Relaxed crystal structures

Y2Ni2Pb (Cmmm), relaxed in r2SCAN+rVV10:
{"group": "Cmmm", "cell": {"a": 3.965, "b": 14.076, "c": 3.672}, "sites": [["Y", "4j", 0, 0.3612, 0.5], ["Ni", "4i", 0, 0.2014, 0], ["Pb", "2a", 0, 0, 0]]}

BaNi2Si2 (I4/mmm), relaxed in r2SCAN+rVV10:
{"group": "I4/mmm", "cell": {"a": 4.061, "c": 11.619}, "sites": [["Ba", "2a", 0, 0, 0], ["Ni", "4d", 0, 0.5, 0.25], ["Si", "4e", 0, 0, 0.3341]]}

LaNiBi (P4/nmm), relaxed in r2SCAN+rVV10:
{"group": "P4/nmm", "origin": 2, "cell": {"a": 4.651, "c": 6.881}, "sites": [["La", "2c", 0.25, 0.25, 0.7233], ["Ni", "2a", 0.75, 0.25, 0], ["Bi", "2c", 0.25, 0.25, 0.2196]]}

YNiBi (P4/nmm), relaxed in r2SCAN+rVV10:
{"group": "P4/nmm", "origin": 2, "cell": {"a": 4.469, "c": 6.613}, "sites": [["Y", "2c", 0.25, 0.25, 0.7249], ["Ni", "2a", 0.75, 0.25, 0], ["Bi", "2c", 0.25, 0.25, 0.2387]]}

Y3Ni2PdBi3 (Pmm2), relaxed in r2SCAN+rVV10:
{"group": "Pmm2", "cell": {"a": 4.544, "b": 4.538, "c": 19.833}, "sites": [["Pd", "1b", 0, 0.5, -0.0091], ["Pd", "1c", 0.5, 0, 0], ["Y", "1a", 0, 0, 0.0929], ["Bi", "1d", 0.5, 0.5, 0.0924], ["Ni", "1b", 0, 0.5, 0.1765], ["Y", "1d", 0.5, 0.5, 0.2549], ["Bi", "1a", 0, 0, 0.2557], ["Ni", "1c", 0.5, 0, 0.3363], ["Y", "1a", 0, 0, 0.4175], ["Bi", "1d", 0.5, 0.5, 0.4169], ["Ni", "1b", 0, 0.5, 0.4983], ["Y", "1d", 0.5, 0.5, 0.5785], ["Bi", "1a", 0, 0, 0.5796], ["Ni", "1c", 0.5, 0, 0.6592], ["Y", "1a", 0, 0, 0.7435], ["Bi", "1d", 0.5, 0.5, 0.7387], ["Y", "1d", 0.5, 0.5, 0.8976], ["Bi", "1a", 0, 0, 0.9046]]}

RaNi2Si2 (Cmcm), relaxed in r2SCAN+rVV10:
{"group": "Cmcm", "cell": {"a": 6.45, "b": 5.345, "c": 11.796}, "sites": [["Ra", "4c", 0, 0.2005, 0.25], ["Ni", "8e", 0.2035, 0, 0], ["Si", "8f", 0, 0.6883, 0.0628]]}

RaNiPdSi2 (Pbcm), relaxed in r2SCAN+rVV10:
{"group": "Pbcm", "cell": {"a": 6.702, "b": 5.518, "c": 11.752}, "sites": [["Ra", "4d", 0.2443, 0.4519, 0.25], ["Ni", "4c", 0.0464, 0.25, 0], ["Pd", "4c", 0.4519, 0.25, 0], ["Si", "8e", 0.2331, 0.9363, 0.0641]]}

BaNi2GeSi (Amm2), relaxed in r2SCAN+rVV10:
{"group": "Amm2", "cell": {"a": 11.359, "b": 6.463, "c": 5.395}, "sites": [["Ba", "2a", 0, 0, 0.203], ["Ba", "2b", 0.5, 0, 0.7935], ["Ni", "8f", 0.2456, 0.2035, -0.004], ["Si", "4c", 0.1835, 0, 0.687], ["Ge", "4c", 0.3251, 0, 0.3056]]}
